Relaxed point defects in Li2SiZnTe4 (I-4)

Each is one defect in a periodic cell, named by the atoms that it adds and removes. Nearby atoms may have rearranged, and its site needn't be the most stable one. Unless it was free, the lattice is the bulk crystal's, which may come from another functional.

Te in place of one Li atom (Li11Si6Te25Zn6, charge -1), relaxed in r2SCAN:
48
Lattice="-9.5618 3.1873 -5.781 -3.1873 9.5618 5.781 3.1873 9.5618 -5.781" pbc="T T T"
Li -6.209 9.719 -9.035
Te -7.74 7.925 -7.318
Te -4.842 11.349 -7.284
Te -7.841 14.262 -7.23
Li -3.16 9.645 -5.858
Si -6.288 6.458 -5.833
Si -6.339 12.75 -5.837
Li -9.578 15.903 -5.734
Te -9.644 20.948 -5.481
Te -7.787 4.787 -4.731
Te -4.818 7.975 -4.416
Te -7.774 11.264 -4.378
Te -1.558 11.404 -4.379
Te -4.873 14.226 -4.383
Te -7.691 17.547 -4.442
Te 0.839 7.654 -3.817
Li -9.502 6.298 -3.168
Zn -6.456 3.26 -3.07
Li -9.451 12.927 -2.998
Zn -6.264 15.937 -2.954
Li -3.154 6.454 -2.879
Zn -6.309 9.545 -2.939
Zn -0.212 9.87 -2.779
Li -3.215 12.817 -2.751
Zn -0.042 15.985 -2.807
Li -3.113 19.229 -2.677
Te -10.695 10.87 -1.674
Te -4.77 4.7 -1.544
Te -7.899 7.971 -1.533
Te -7.955 14.578 -1.49
Te -4.74 11.013 -1.395
Te -4.678 17.378 -1.408
Te -1.746 8.267 -1.308
Te -1.69 14.554 -1.292
Te -1.649 1.83 -1.192
Si -3.26 3.321 -0.052
Li 0.029 6.397 -0.077
Si -9.367 9.422 -0.078
Li -6.519 12.667 -0.062
Li -6.29 6.367 0.041
Si -3.289 9.616 0.137
Si -3.391 15.839 0.109
Te -1.83 4.799 1.414
Te -4.832 14.26 1.442
Te -8.094 10.989 1.462
Te -1.843 11.144 1.53
Te -4.703 8.103 1.571
Zn -3.256 12.831 3.052

Te in place of one Li atom (Li11Si6Te25Zn6, charge -3), loosely relaxed in r2SCAN:
48
Lattice="-9.5618 3.1873 -5.781 -3.1873 9.5618 5.781 3.1873 9.5618 -5.781" pbc="T T T"
Li -6.582 12.92 -11.129
Te -6.341 14.431 -8.683
Li -6.275 9.736 -8.65
Te -7.848 7.847 -7.274
Te -4.445 11.068 -7.219
Te -8.565 14.589 -6.808
Si -6.272 12.898 -6.282
Si -6.212 6.389 -5.963
Li -3.108 9.51 -5.588
Li -9.505 9.586 -5.642
Li -9.834 16.336 -5.254
Te -7.272 4.473 -4.741
Te -4.775 14.344 -4.516
Te -7.72 11.227 -4.393
Te -4.951 7.859 -4.348
Te -1.513 11.365 -4.336
Te -7.673 17.793 -4.305
Te 1.255 7.972 -4.131
Zn -6.153 15.999 -3.118
Li -9.566 12.576 -2.987
Zn -6.031 2.886 -2.873
Li -3.173 6.371 -2.927
Zn -6.607 9.47 -2.931
Li -3.24 12.877 -2.855
Zn -0.022 15.946 -2.848
Li -3.182 19.159 -2.785
Zn -0.194 9.81 -2.661
Te -7.994 14.6 -1.804
Te -8.303 8.044 -1.566
Te -4.694 10.867 -1.572
Te -4.643 4.649 -1.469
Te -1.683 1.803 -1.295
Te -1.747 8.091 -1.347
Te -11.194 11.077 -1.338
Te -1.684 14.549 -1.278
Te -4.758 17.454 -1.347
Li -6.336 12.814 -0.372
Li -6.437 6.467 -0.172
Si -9.507 9.645 -0.09
Si -3.297 9.525 0.031
Si -3.191 3.307 0.091
Si -3.245 16.012 0.079
Te -7.804 11.042 1.193
Te -4.707 14.369 1.382
Te -1.75 4.757 1.528
Te -4.74 8.019 1.471
Te -1.895 11.013 1.535
Zn -3.265 12.772 2.943

Te in place of one Li atom (Li11Si6Te25Zn6, charge -2, atomic moments summing to 0.6 μB), loosely relaxed in r2SCAN:
48
Lattice="-9.5618 3.1873 -5.781 -3.1873 9.5618 5.781 3.1873 9.5618 -5.781" pbc="T T T"
Li -6.562 12.923 -11.157
Li -6.303 9.693 -8.653
Te -6.388 14.382 -8.527
Te -7.848 7.831 -7.252
Te -4.532 11.117 -7.209
Te -8.578 14.395 -6.692
Si -6.208 12.925 -6.214
Si -6.211 6.39 -5.946
Si -0.006 12.841 -5.671
Li -3.102 9.526 -5.611
Li -9.522 9.577 -5.645
Te -7.327 4.538 -4.685
Te -7.649 11.269 -4.497
Te -4.778 14.376 -4.538
Te -4.916 7.852 -4.358
Te -1.503 11.338 -4.292
Te -7.68 17.791 -4.337
Te 1.279 7.963 -4.154
Li -9.537 12.61 -3.058
Zn -6.202 15.991 -3.101
Zn -6.498 9.543 -2.994
Zn -6.072 2.922 -2.873
Li -3.203 6.334 -2.916
Li -3.24 12.877 -2.86
Li -3.154 19.117 -2.79
Zn -0.202 9.707 -2.678
Te -7.997 14.575 -1.769
Te -8.254 8.162 -1.644
Te -4.698 10.925 -1.55
Te -4.66 4.624 -1.435
Te -1.791 8.053 -1.352
Te -11.164 11.123 -1.365
Te -4.749 17.426 -1.366
Te -1.689 1.794 -1.297
Te -1.705 14.6 -1.329
Li -6.447 6.522 -0.251
Li -6.358 12.814 -0.282
Si -9.508 9.67 -0.11
Si -3.307 9.53 0.016
Si -3.246 16.009 0.082
Li -0.273 13.159 0.451
Te -7.844 11.027 1.25
Te -4.73 8.005 1.439
Te -4.692 14.382 1.4
Te -1.905 11.019 1.516
Te -1.734 4.694 1.57
Zn -3.162 6.413 2.909
Zn -3.261 12.768 2.958

Te in place of one Zn atom (Li12Si6Te25Zn5, charge +3, atomic moments summing to 0.6 μB), relaxed in r2SCAN:
48
Lattice="-9.5618 3.1873 -5.781 -3.1873 9.5618 5.781 3.1873 9.5618 -5.781" pbc="T T T"
Zn -3.196 12.771 -8.654
Li -6.406 9.589 -8.584
Te -7.836 14.164 -7.298
Te -7.868 7.783 -7.208
Te -4.809 11.294 -7.181
Si -6.436 12.68 -5.868
Si -0.018 12.725 -5.769
Si -6.447 6.432 -5.668
Li -3.322 9.588 -5.576
Te -4.773 14.201 -4.578
Te -7.985 17.737 -4.606
Te -7.844 4.804 -4.367
Te 1.449 7.927 -4.355
Te -7.788 11.246 -4.344
Te -1.431 11.202 -4.333
Te -4.946 7.823 -4.233
Li -9.58 12.747 -2.993
Li -9.557 6.395 -2.934
Zn -0.036 9.526 -2.853
Zn -6.332 9.608 -2.879
Te -6.387 15.922 -2.888
Li -3.174 6.338 -2.795
Li -3.135 12.711 -2.836
Te -1.739 1.745 -1.467
Te -8.086 8.188 -1.513
Te -11.128 11.049 -1.462
Te -1.667 14.548 -1.466
Te -4.74 4.604 -1.382
Te -1.669 8.107 -1.402
Te -4.671 11.01 -1.424
Te -8.149 14.321 -1.166
Te -4.595 17.505 -1.193
Li -6.286 6.584 -0.176
Li -0.105 12.603 -0.186
Si -9.528 9.668 -0.123
Li -0.009 6.347 0.011
Si -3.165 9.564 -0.007
Si -3.105 15.854 0.108
Li -6.205 12.622 0.171
Te -1.76 4.66 1.43
Te -4.61 8.056 1.403
Te -1.754 11.084 1.431
Te -8.172 11.064 1.453
Te -4.595 14.431 1.514
Zn -3.161 6.389 2.805
Li -6.349 9.567 2.784
Zn -3.189 12.701 2.926
Li -3.25 9.61 5.719

Te in place of one Si atom (Li12Si5Te25Zn6, charge +2), relaxed in r2SCAN:
48
Lattice="-9.5618 3.1873 -5.781 -3.1873 9.5618 5.781 3.1873 9.5618 -5.781" pbc="T T T"
Li -6.488 9.601 -8.75
Te -4.776 11.32 -7.467
Te -7.864 14.371 -7.534
Te -7.936 7.93 -7.191
Li -3.299 9.471 -5.909
Si -6.415 6.511 -5.763
Te -6.554 12.622 -5.786
Si -6.186 18.897 -5.61
Li -2.913 15.71 -5.367
Te 1.513 7.948 -4.55
Te -7.824 4.846 -4.499
Te -1.525 11.137 -4.545
Te -5.113 8.087 -4.289
Te -7.901 17.6 -4.331
Te -4.982 14.219 -4.115
Te -8.588 10.899 -3.535
Zn 0.011 9.578 -3.085
Zn -6.297 3.35 -2.996
Li -9.26 6.475 -2.939
Li -3.203 6.579 -2.95
Li -3.151 12.559 -2.892
Zn -6.468 16.002 -2.813
Li -9.809 13.18 -2.581
Zn -6.556 9.429 -2.521
Te -10.688 10.612 -1.654
Te -1.689 1.81 -1.631
Te -1.736 14.518 -1.551
Te -4.657 4.707 -1.464
Te -4.671 17.427 -1.546
Te -1.532 8.181 -1.445
Te -4.713 10.953 -1.374
Te -8.014 14.613 -1.265
Te -7.847 7.762 -1.011
Li 0.012 12.8 -0.177
Si -3.237 3.091 -0.135
Si -3.197 15.991 -0.097
Si -3.062 9.603 -0.024
Li -0.183 6.255 0.113
Li -6.304 12.761 0.072
Te -1.7 11.239 1.349
Te -4.621 14.571 1.401
Te -1.798 4.424 1.454
Te -4.392 8.093 1.5
Te -8.095 11.035 1.493
Zn -3.162 6.202 2.757
Li -6.283 9.514 2.801
Zn -3.17 12.896 2.812
Li -3.24 9.68 5.548

Li in place of one Te atom (Li13Si6Te23Zn6, charge +3), relaxed in r2SCAN:
48
Lattice="-9.5618 3.1873 -5.781 -3.1873 9.5618 5.781 3.1873 9.5618 -5.781" pbc="T T T"
Li -6.353 9.622 -8.725
Li -6.443 16.044 -8.451
Zn -2.904 12.245 -7.932
Te -8.097 7.941 -7.266
Te -7.795 14.116 -7.188
Te -4.92 11.105 -6.924
Si -6.192 6.925 -6.212
Si -6.388 19.127 -5.719
Si -6.372 12.752 -5.644
Li -3.146 15.963 -5.568
Li -3.129 9.517 -5.384
Te 1.39 7.886 -4.305
Te -7.888 11.297 -4.262
Te -7.817 17.615 -4.336
Te -5.172 7.768 -4.187
Te -1.327 11.315 -4.216
Te -4.888 14.217 -4.229
Li -9.704 12.821 -3.063
Zn -6.184 16.082 -2.983
Li -3.208 6.299 -2.896
Zn 0.004 9.545 -2.808
Zn -6.494 9.67 -2.799
Li -3.107 12.762 -2.784
Te -8.206 14.662 -1.562
Te -1.796 8.15 -1.467
Te -4.72 11.034 -1.462
Te -11.007 11.03 -1.421
Te -1.676 14.611 -1.412
Te -1.564 1.823 -1.317
Te -4.67 4.634 -1.272
Te -7.987 8.152 -1.272
Te -4.738 17.49 -1.329
Li -0.936 18.23 -0.999
Li -6.357 12.852 -0.156
Li 0.048 12.779 -0.134
Li -0.091 6.587 0.03
Si -3.234 9.621 -0.012
Si -3.231 15.969 0.04
Si -3.082 3.224 0.125
Li -9.9 13.076 0.084
Te -1.76 11.178 1.302
Te -8.222 11.278 1.43
Te -4.718 14.431 1.369
Te -1.644 4.783 1.492
Te -4.619 8.189 1.564
Zn -3.293 12.714 2.727
Zn -3.186 6.397 2.841
Li -6.429 9.785 2.936

Li in place of one Te atom (Li13Si6Te23Zn6, charge -1), relaxed in r2SCAN:
48
Lattice="-9.5618 3.1873 -5.781 -3.1873 9.5618 5.781 3.1873 9.5618 -5.781" pbc="T T T"
Li -6.274 9.68 -8.72
Zn -3.907 13.499 -8.425
Te -7.894 8.065 -7.297
Te -7.72 14.168 -7.24
Te -4.813 11.275 -7.058
Li -9.482 15.899 -5.861
Li -3.11 15.829 -5.799
Si -6.728 6.399 -5.668
Li -3.17 9.51 -5.676
Li -9.584 9.572 -5.706
Si -6.37 12.658 -5.7
Si -6.314 19.085 -5.749
Te -5.028 7.879 -4.356
Te 1.39 7.904 -4.354
Te -7.809 17.591 -4.367
Te -1.382 11.246 -4.301
Te -4.934 14.217 -4.286
Te -7.848 11.245 -4.232
Li -8.941 5.91 -3.169
Li -9.513 12.886 -2.912
Zn -6.368 15.926 -2.875
Li -3.287 6.438 -2.834
Zn -6.336 9.538 -2.843
Zn 0.034 9.614 -2.804
Li -3.164 12.73 -2.84
Te -4.661 17.427 -1.467
Te -4.63 4.513 -1.439
Te -8.002 8.065 -1.403
Te -1.681 8.172 -1.365
Te -10.962 11.03 -1.429
Te -1.662 14.547 -1.406
Te -8.151 14.657 -1.381
Te -1.503 1.832 -1.338
Te -4.726 11.026 -1.339
Li -0.82 18.331 -0.957
Li -6.554 12.779 -0.004
Si -3.238 15.95 0.015
Si -3.101 3.214 0.081
Si -3.168 9.629 0.067
Li -10.133 13.276 0.46
Te -4.728 14.466 1.394
Te -4.575 8.097 1.543
Te -8.396 11.227 1.515
Te -1.749 11.179 1.467
Te -1.588 4.581 1.613
Zn -3.083 6.34 2.886
Li -6.412 9.839 2.86
Zn -3.168 12.957 2.907

Li in place of one Te atom (Li13Si6Te23Zn6, charge -3), loosely relaxed in r2SCAN:
48
Lattice="-9.5618 3.1873 -5.781 -3.1873 9.5618 5.781 3.1873 9.5618 -5.781" pbc="T T T"
Li -6.057 12.531 -11.152
Li -6.241 9.525 -8.812
Li -7.017 16.553 -7.432
Te -7.792 7.917 -7.343
Te -4.901 11.364 -7.324
Te -7.897 14.009 -7.274
Li -3.069 9.727 -6.032
Li -3.025 15.663 -5.85
Li -9.5 9.499 -5.777
Si -6.404 12.571 -5.795
Si -6.474 6.432 -5.56
Li -9.013 5.822 -4.835
Te -4.749 8.115 -4.552
Te -1.349 11.246 -4.503
Te -7.702 17.429 -4.515
Te 1.399 7.784 -4.377
Te -4.958 14.114 -4.363
Te -7.847 11.157 -4.253
Zn -7.337 3.921 -3.682
Li -3.412 6.347 -2.984
Zn -0.113 9.509 -3.019
Li -3.126 12.598 -2.961
Zn -6.198 9.534 -2.935
Zn -6.38 15.776 -2.86
Li -9.494 12.76 -2.782
Te -5.166 4.57 -2.017
Te -1.701 8.028 -1.469
Te -1.615 14.453 -1.509
Te -4.606 17.271 -1.526
Te -7.771 8.05 -1.353
Te -10.907 10.983 -1.252
Te -4.679 11.003 -1.301
Te -8.084 14.534 -1.296
Te -1.198 1.554 -1.192
Si -3.07 3.353 -0.251
Li -0.058 12.571 -0.112
Si -3.131 9.486 0.009
Si -3.179 15.811 -0.028
Si -9.294 9.509 0.089
Li -6.561 12.696 0.203
Te -1.664 10.993 1.421
Te -4.481 7.922 1.468
Te -4.614 14.332 1.457
Te -1.429 4.643 1.671
Te -8.287 11.087 1.74
Zn -2.912 6.365 2.968
Li -6.136 9.625 2.982
Zn -3.078 12.699 2.952

Li in place of one Te atom (Li13Si6Te23Zn6, charge +2, atomic moments summing to 0.5 μB), relaxed in r2SCAN:
48
Lattice="-9.5618 3.1873 -5.781 -3.1873 9.5618 5.781 3.1873 9.5618 -5.781" pbc="T T T"
Li -6.383 9.592 -8.755
Li -6.466 16.04 -8.455
Zn -2.922 12.295 -8.005
Te -7.982 7.948 -7.259
Te -7.836 14.136 -7.165
Te -4.939 11.142 -7.024
Si -6.438 6.519 -5.916
Li -9.537 15.95 -5.805
Si -6.383 19.153 -5.753
Si -6.371 12.745 -5.671
Si 0.045 12.773 -5.652
Li -3.171 15.993 -5.614
Li -3.177 9.483 -5.525
Te -5.072 7.787 -4.252
Te 1.38 7.908 -4.311
Te -7.834 11.244 -4.292
Te -4.89 14.227 -4.268
Te -7.789 17.647 -4.343
Te -1.401 11.281 -4.242
Li -9.571 12.834 -3.052
Zn -6.231 16.043 -2.957
Li -3.207 6.347 -2.876
Zn -6.386 9.6 -2.857
Zn -0.024 9.559 -2.806
Li -3.129 12.774 -2.78
Te -8.116 14.65 -1.577
Te -1.757 8.147 -1.4
Te -4.707 11.023 -1.429
Te -10.995 11.074 -1.444
Te -1.661 14.593 -1.378
Te -4.699 17.472 -1.387
Te -1.63 1.852 -1.348
Te -4.688 4.653 -1.284
Te -7.995 8.174 -1.322
Li -0.901 18.323 -0.965
Li -6.363 12.889 -0.196
Li -0.043 6.475 0.01
Si -3.21 9.63 0.033
Si -3.236 15.97 0.044
Li -9.893 13.225 0.083
Te -1.781 11.167 1.419
Te -8.216 11.307 1.39
Te -4.714 14.438 1.381
Te -1.696 4.76 1.503
Te -4.635 8.181 1.566
Zn -3.196 6.412 2.878
Li -6.442 9.795 2.896
Zn -3.237 12.832 2.851

Li in place of one Te atom (Li13Si6Te23Zn6, charge -2, atomic moments summing to 0.5 μB), loosely relaxed in r2SCAN:
48
Lattice="-9.5618 3.1873 -5.781 -3.1873 9.5618 5.781 3.1873 9.5618 -5.781" pbc="T T T"
Li -6.031 12.5 -11.094
Li -6.228 9.547 -8.867
Te -7.779 7.971 -7.383
Li -7.138 16.61 -7.44
Te -4.872 11.362 -7.346
Te -7.892 14.028 -7.3
Li -3.115 9.634 -6.038
Li -9.488 9.52 -5.813
Si -6.386 12.595 -5.829
Si -6.494 6.404 -5.665
Li -8.934 5.89 -4.772
Te -4.788 8.009 -4.518
Te -1.413 11.187 -4.453
Te -7.703 17.435 -4.53
Te 1.384 7.806 -4.389
Te -4.929 14.132 -4.414
Te -7.816 11.172 -4.299
Zn -7.142 3.938 -3.495
Zn -6.205 9.532 -2.968
Zn -0.112 9.484 -2.968
Li -3.321 6.346 -2.947
Li -3.164 12.625 -2.933
Zn -6.357 15.776 -2.903
Li -9.478 12.744 -2.822
Te -4.848 4.419 -1.804
Te -4.601 17.273 -1.552
Te -1.61 14.436 -1.49
Te -1.706 8.037 -1.429
Te -7.837 8.06 -1.432
Te -10.92 10.985 -1.292
Te -4.7 10.986 -1.321
Te -8.065 14.523 -1.35
Te -1.231 1.654 -1.132
Si -3.105 3.238 -0.097
Li -6.221 6.128 -0.122
Li -0.087 12.534 -0.063
Si -3.162 9.496 0.026
Si -3.178 15.825 -0.047
Si -9.322 9.509 0.055
Li -6.536 12.687 0.152
Te -4.629 14.353 1.425
Te -4.549 7.943 1.463
Te -1.724 10.989 1.477
Te -1.515 4.664 1.594
Te -8.267 11.07 1.681
Zn -3.1 12.783 2.948
Zn -2.997 6.386 2.957
Li -6.152 9.65 3.004

Li in place of one Si atom (Li13Si5Te24Zn6, charge -3), relaxed in r2SCAN:
48
Lattice="-9.5618 3.1873 -5.781 -3.1873 9.5618 5.781 3.1873 9.5618 -5.781" pbc="T T T"
Li -6.408 12.724 -11.385
Li -6.259 9.563 -8.694
Zn -3.153 12.537 -8.709
Li -6.485 15.904 -8.732
Te -4.803 11.249 -7.317
Te -7.884 7.817 -7.236
Te -7.998 14.349 -7.246
Si -6.379 6.35 -5.809
Li -9.547 9.623 -5.799
Li -3.328 9.614 -5.844
Li -6.393 12.766 -5.788
Si -6.336 19.05 -5.782
Li -3.195 15.821 -5.679
Li -9.508 15.912 -5.744
Te -1.561 11.31 -4.442
Te -7.753 4.839 -4.327
Te -4.99 7.871 -4.348
Te -7.946 11.134 -4.317
Te -7.712 17.567 -4.307
Te 1.364 7.906 -4.172
Te -4.797 14.264 -4.233
Li -3.177 6.396 -2.937
Zn -6.593 9.52 -2.935
Zn -0.058 9.834 -2.852
Li -9.555 12.617 -2.869
Zn -6.132 15.926 -2.905
Zn 0.019 15.932 -2.855
Li -3.198 19.126 -2.883
Li -3.144 12.848 -2.795
Te -4.69 4.612 -1.545
Te -1.691 8.176 -1.475
Te -4.683 10.912 -1.529
Te -8.067 14.564 -1.539
Te -1.677 1.75 -1.386
Te -8.069 7.979 -1.389
Te -11.104 10.975 -1.321
Te -1.606 14.538 -1.289
Te -4.682 17.457 -1.29
Li -6.334 12.778 -0.261
Si -3.244 3.227 -0.027
Si -3.216 9.542 -0.012
Si -3.161 15.99 0.074
Te -1.775 4.765 1.346
Te -7.99 11.064 1.265
Te -4.635 8.024 1.449
Te -4.637 14.389 1.393
Te -1.771 11.023 1.461
Zn -3.186 12.731 2.898

Li in place of one Si atom (Li13Si5Te24Zn6, charge -2, atomic moments summing to 0.6 μB), relaxed in r2SCAN:
48
Lattice="-9.5618 3.1873 -5.781 -3.1873 9.5618 5.781 3.1873 9.5618 -5.781" pbc="T T T"
Li -6.405 12.721 -11.413
Li -6.305 9.555 -8.682
Zn -3.112 12.572 -8.716
Li -6.427 15.87 -8.729
Te -4.783 11.268 -7.334
Te -7.888 7.805 -7.236
Te -8.023 14.328 -7.24
Si -6.369 6.348 -5.822
Li -3.307 9.595 -5.844
Si -0.049 12.774 -5.8
Li -6.362 12.727 -5.739
Li -9.537 15.923 -5.683
Li -3.154 15.856 -5.701
Te -4.978 7.874 -4.367
Te -1.569 11.318 -4.412
Te -7.735 4.825 -4.345
Te -7.981 11.11 -4.328
Te -4.819 14.319 -4.28
Te -7.709 17.596 -4.308
Te 1.365 7.909 -4.188
Zn -6.545 9.52 -2.952
Li -3.179 6.389 -2.944
Li -9.56 12.645 -2.876
Zn 0.014 15.941 -2.853
Zn -6.154 15.96 -2.892
Li -3.195 19.129 -2.881
Zn -0.083 9.766 -2.845
Li -3.163 12.857 -2.802
Te -8.055 14.564 -1.553
Te -4.682 4.621 -1.517
Te -1.703 8.153 -1.461
Te -4.689 10.924 -1.533
Te -1.682 1.742 -1.381
Te -8.067 8.004 -1.407
Te -11.095 10.983 -1.337
Te -1.621 14.54 -1.308
Te -4.674 17.459 -1.296
Li -6.336 12.783 -0.243
Li -0.014 6.384 -0.023
Si -9.517 9.516 -0.005
Si -3.222 9.546 -0.012
Si -3.17 15.985 0.074
Te -7.977 11.072 1.269
Te -1.782 4.722 1.398
Te -4.64 14.39 1.395
Te -4.634 8.034 1.451
Te -1.787 11.023 1.466
Zn -3.202 12.732 2.901

Zn in place of one Te atom (Li12Si6Te23Zn7, charge +2), relaxed in r2SCAN:
48
Lattice="-9.5618 3.1873 -5.781 -3.1873 9.5618 5.781 3.1873 9.5618 -5.781" pbc="T T T"
Li -6.408 9.436 -8.644
Li -6.608 16.128 -8.35
Zn -2.937 12.356 -7.979
Te -7.929 7.728 -7.191
Te -4.938 11.143 -7.065
Te -7.882 14.14 -7.131
Si -6.449 6.124 -5.928
Si -6.359 12.741 -5.698
Li -9.549 15.937 -5.686
Si 0.022 12.804 -5.615
Li -3.296 9.372 -5.488
Te -7.817 11.189 -4.372
Te -4.807 14.233 -4.376
Te -5.153 7.554 -4.266
Te -1.426 11.271 -4.251
Te -7.727 17.705 -4.328
Te 1.335 7.808 -4.139
Li -9.507 12.828 -3.113
Zn -6.367 9.518 -2.984
Zn -6.103 16.063 -3.031
Li -3.162 6.305 -2.93
Zn -0.075 9.567 -2.771
Li -3.087 12.824 -2.77
Te -7.954 14.633 -1.767
Te -4.68 10.96 -1.574
Te -1.761 8.09 -1.404
Te -8.084 8.294 -1.385
Te -11.071 11.269 -1.37
Te -4.673 17.492 -1.366
Te -1.67 1.872 -1.331
Te -4.652 4.674 -1.308
Te -1.596 14.617 -1.331
Li -6.269 12.882 -0.37
Li -0.007 6.369 -0.059
Li -0.51 18.875 -0.103
Li -6.41 6.468 -0.026
Si -3.254 9.577 -0.032
Si -9.609 9.697 0.015
Si -3.216 15.975 0.048
Zn -9.908 13.328 0.082
Te -8.272 11.49 1.314
Te -4.698 14.387 1.323
Te -4.775 8.192 1.442
Te -1.847 11.083 1.412
Te -1.748 4.836 1.538
Zn -3.358 6.507 2.812
Zn -3.24 12.804 2.844
Li -6.413 9.792 2.95

Zn in place of one Te atom (Li12Si6Te23Zn7, charge +4), loosely relaxed in r2SCAN:
48
Lattice="-9.5618 3.1873 -5.781 -3.1873 9.5618 5.781 3.1873 9.5618 -5.781" pbc="T T T"
Li -6.299 9.59 -8.648
Li -6.485 16.062 -8.513
Zn -2.957 12.271 -7.865
Te -8.148 7.926 -7.319
Te -7.761 14.108 -7.216
Te -4.912 11.059 -6.824
Si -6.35 6.842 -6.179
Li 2.797 9.407 -5.754
Li -3.179 15.931 -5.653
Si -6.382 12.754 -5.629
Si -6.426 19.033 -5.631
Li -3.175 9.481 -5.194
Te -7.947 11.318 -4.267
Te -7.85 17.511 -4.276
Te -5.321 7.652 -4.168
Te 1.366 7.806 -4.175
Te -1.27 11.335 -4.247
Te -4.841 14.176 -4.218
Li -9.918 12.741 -3.184
Li -3.226 6.285 -2.976
Zn -6.006 16.131 -3.045
Zn -6.591 9.641 -2.841
Zn -0.003 9.561 -2.793
Li -3.005 12.763 -2.776
Li -3.106 19.215 -2.707
Te -4.711 10.978 -1.651
Te -8.334 14.641 -1.701
Te -1.822 8.135 -1.547
Te -1.571 1.868 -1.357
Te -1.617 14.656 -1.42
Te -4.67 4.647 -1.319
Te -8.069 8.142 -1.286
Te -4.77 17.529 -1.265
Te -11.118 11.038 -1.222
Zn -9.232 12.631 -0.382
Li -6.118 12.954 -0.438
Li 0.052 12.732 -0.186
Li -0.093 6.618 -0.06
Si -3.284 9.596 -0.124
Si -3.193 15.998 0.009
Si -3.07 3.281 0.098
Te -1.834 11.179 1.186
Te -4.718 14.452 1.29
Te -4.705 8.204 1.422
Te -1.637 4.859 1.452
Te -8.205 11.191 1.504
Zn -3.315 12.723 2.649
Zn -3.328 6.427 2.671

Zn in place of one Te atom (Li12Si6Te23Zn7, charge -2), loosely relaxed in r2SCAN:
48
Lattice="-9.5618 3.1873 -5.781 -3.1873 9.5618 5.781 3.1873 9.5618 -5.781" pbc="T T T"
Li -6.038 12.762 -11.06
Li -6.375 9.518 -8.854
Zn -3.936 12.554 -8.944
Li -6.391 15.878 -8.539
Te -7.873 7.946 -7.313
Te -7.897 14.048 -7.242
Te -5.019 11.116 -7.117
Li -2.943 9.709 -5.887
Si -6.348 6.627 -5.768
Li -3.201 15.861 -5.783
Si -6.448 12.644 -5.728
Te -4.751 8.169 -4.517
Zn -7.231 4.985 -4.358
Te 1.358 7.858 -4.363
Te -1.326 11.324 -4.419
Te -7.771 17.52 -4.444
Te -4.945 14.147 -4.344
Te -7.89 11.218 -4.219
Li -3.433 6.342 -2.984
Zn -6.286 9.533 -2.899
Zn -0.146 9.528 -2.948
Li -3.157 12.622 -2.906
Zn -6.351 15.88 -2.925
Li -9.615 12.799 -2.786
Te -5.517 4.899 -2.092
Te -1.783 8.07 -1.455
Te -1.685 14.488 -1.472
Te -4.637 17.322 -1.499
Te -7.954 8.063 -1.431
Te -8.079 14.616 -1.417
Te -11.092 11.045 -1.288
Te -4.752 11.028 -1.326
Te -1.295 1.603 -1.174
Si -3.076 3.359 -0.235
Li 0.014 12.705 -0.123
Li -0.018 6.382 0.025
Si -9.493 9.53 -0.023
Si -3.203 9.546 0.018
Si -3.215 15.863 0.003
Li -6.548 12.779 0.118
Te -1.702 11.068 1.377
Te -4.603 8.022 1.463
Te -4.641 14.373 1.491
Te -1.595 4.716 1.557
Te -8.26 11.035 1.59
Zn -3.073 6.383 2.913
Li -6.173 9.663 3.041
Zn -3.135 12.665 2.971

Zn in place of one Te atom (Li12Si6Te23Zn7, charge -4), relaxed in r2SCAN:
48
Lattice="-9.5618 3.1873 -5.781 -3.1873 9.5618 5.781 3.1873 9.5618 -5.781" pbc="T T T"
Li -6.102 13.126 -10.919
Zn -3.862 12.728 -9.124
Li -6.423 9.465 -8.856
Li -6.514 15.667 -8.709
Te -5.056 11.238 -7.285
Te -7.813 7.87 -7.2
Te -8.04 14.033 -7.174
Li -2.844 9.911 -6.196
Si -6.463 12.646 -5.759
Si -6.142 6.511 -5.733
Li -9.522 9.494 -5.62
Te -4.451 8.204 -4.781
Te -4.911 14.193 -4.473
Te -7.841 17.541 -4.49
Te 1.284 7.872 -4.323
Te -1.428 11.293 -4.306
Te -7.793 11.159 -4.186
Zn -7.104 5.448 -3.861
Zn -6.125 9.298 -3.105
Zn -6.396 15.902 -3.062
Li -3.438 6.407 -2.989
Zn -0.26 9.455 -2.871
Li -3.29 12.634 -2.848
Li -9.685 12.688 -2.747
Te -7.539 7.376 -2.107
Te -4.885 4.352 -1.998
Te -4.608 17.31 -1.601
Te -7.989 14.51 -1.498
Te -1.718 14.492 -1.445
Te -1.819 7.994 -1.315
Te -4.857 10.918 -1.337
Te -1.458 1.768 -1.086
Te -11.354 11.318 -1.07
Si -9.544 9.52 -0.351
Li -6.071 6.077 -0.287
Li -0.055 12.726 -0.01
Si -3.252 15.883 -0.004
Si -3.136 3.543 0.072
Si -3.288 9.521 0.067
Li -6.641 12.731 0.246
Te -1.806 11.05 1.448
Te -4.758 8.038 1.475
Te -8.418 10.99 1.519
Te -4.666 14.399 1.507
Te -1.544 4.956 1.92
Li -6.304 9.838 3.009
Zn -3.166 6.614 3.093
Zn -3.18 12.73 3.056
